Relaxed structures: P-3m1 Ge2Sb2Te5(0001) on I4/mmm Bi2O2Se(103)

6 cells of Ge2Sb2Te5(0001) on 3 of Bi2O2Se(103), with [1-210] along [3-1-1]; the film is strained by +4.7% and +0.5% in the plane and −2.3% along its normal. The learned potential PET-MAD placed the film on the substrate, for up to three pairs of terminations. DFT then relaxed up to 6 Å on each side of the interface, with the rest of the substrate held and the rest of the film rigid, and the same atoms of each slab alone.

The strained slab of P-3m1 Ge2Sb2Te5(0001) alone (24 Ge, 24 Sb and 60 Te atoms), relaxed in r2SCAN+rVV10:
108
Lattice="1.9422 8.4443 0 -11.6535 0 0 0 0 44.8" pbc="T T F"
Te -2.569 0.902 6.935
Te -10.014 2.309 6.933
Te -5.806 3.717 6.935
Te -1.598 5.124 6.933
Te -9.043 6.531 6.935
Te -4.835 7.939 6.934
Sb -0.249 0.359 8.596
Sb -7.695 1.767 8.595
Sb -3.486 3.175 8.596
Sb 0.721 4.581 8.595
Sb -6.723 5.989 8.596
Sb -2.516 7.395 8.595
Te -9.255 0.044 10.58
Te -5.047 1.45 10.58
Te -0.839 2.858 10.58
Te -8.284 4.266 10.58
Te -4.076 5.673 10.581
Te 0.132 7.08 10.58
Ge -2.806 0.883 12.236
Ge -10.251 2.291 12.236
Ge -6.043 3.698 12.236
Ge -1.835 5.105 12.236
Ge -9.28 6.513 12.236
Ge -5.072 7.92 12.236
Te -0.096 0.543 13.928
Te -7.541 1.95 13.928
Te -3.333 3.358 13.928
Te 0.875 4.765 13.928
Te -6.57 6.173 13.928
Te -2.362 7.58 13.928
Ge -5.284 1.361 15.631
Ge -1.076 2.768 15.631
Ge -8.521 4.176 15.631
Ge -4.313 5.583 15.631
Ge -0.105 6.991 15.631
Ge -7.55 8.398 15.631
Te -2.63 0.992 17.253
Te -10.075 2.4 17.253
Te -5.867 3.807 17.253
Te -1.659 5.215 17.253
Te -9.104 6.622 17.253
Te -4.896 8.029 17.253
Sb -0.27 0.478 19.232
Sb -7.715 1.885 19.232
Sb -3.507 3.293 19.232
Sb 0.701 4.7 19.232
Sb -6.744 6.107 19.232
Sb -2.536 7.515 19.232
Te -9.331 0.082 20.883
Te -5.123 1.49 20.883
Te -0.915 2.897 20.883
Te -8.36 4.304 20.883
Te -4.152 5.712 20.883
Te 0.056 7.119 20.883
Te -2.642 0.932 23.886
Te -10.087 2.34 23.886
Te -5.879 3.747 23.886
Te -1.67 5.154 23.886
Te -9.116 6.562 23.886
Te -4.907 7.969 23.886
Sb -0.273 0.407 25.542
Sb -7.719 1.815 25.542
Sb -3.51 3.222 25.542
Sb 0.698 4.63 25.542
Sb -6.747 6.037 25.542
Sb -2.539 7.444 25.542
Te -9.309 0.042 27.536
Te -5.101 1.45 27.536
Te -0.893 2.857 27.536
Te -8.338 4.264 27.536
Te -4.13 5.672 27.536
Te 0.078 7.079 27.536
Ge -2.806 0.883 29.168
Ge -10.251 2.291 29.168
Ge -6.043 3.698 29.168
Ge -1.835 5.105 29.168
Ge -9.28 6.513 29.168
Ge -5.072 7.92 29.168
Te -0.096 0.543 30.86
Te -7.541 1.95 30.86
Te -3.333 3.358 30.86
Te 0.875 4.765 30.86
Te -6.57 6.173 30.86
Te -2.362 7.58 30.86
Ge -5.284 1.361 32.563
Ge -1.076 2.768 32.563
Ge -8.521 4.176 32.563
Ge -4.313 5.583 32.563
Ge -0.105 6.991 32.563
Ge -7.55 8.398 32.563
Te -2.585 1.064 34.231
Te -10.03 2.471 34.231
Te -5.822 3.879 34.231
Te -1.614 5.286 34.231
Te -9.059 6.694 34.231
Te -4.851 8.101 34.231
Sb -0.237 0.575 36.201
Sb -7.682 1.982 36.201
Sb -3.474 3.39 36.201
Sb 0.734 4.797 36.201
Sb -6.711 6.204 36.201
Sb -2.503 7.612 36.201
Te -9.278 0.201 37.859
Te -5.07 1.609 37.859
Te -0.862 3.016 37.859
Te -8.307 4.424 37.859
Te -4.099 5.831 37.859
Te 0.109 7.238 37.859
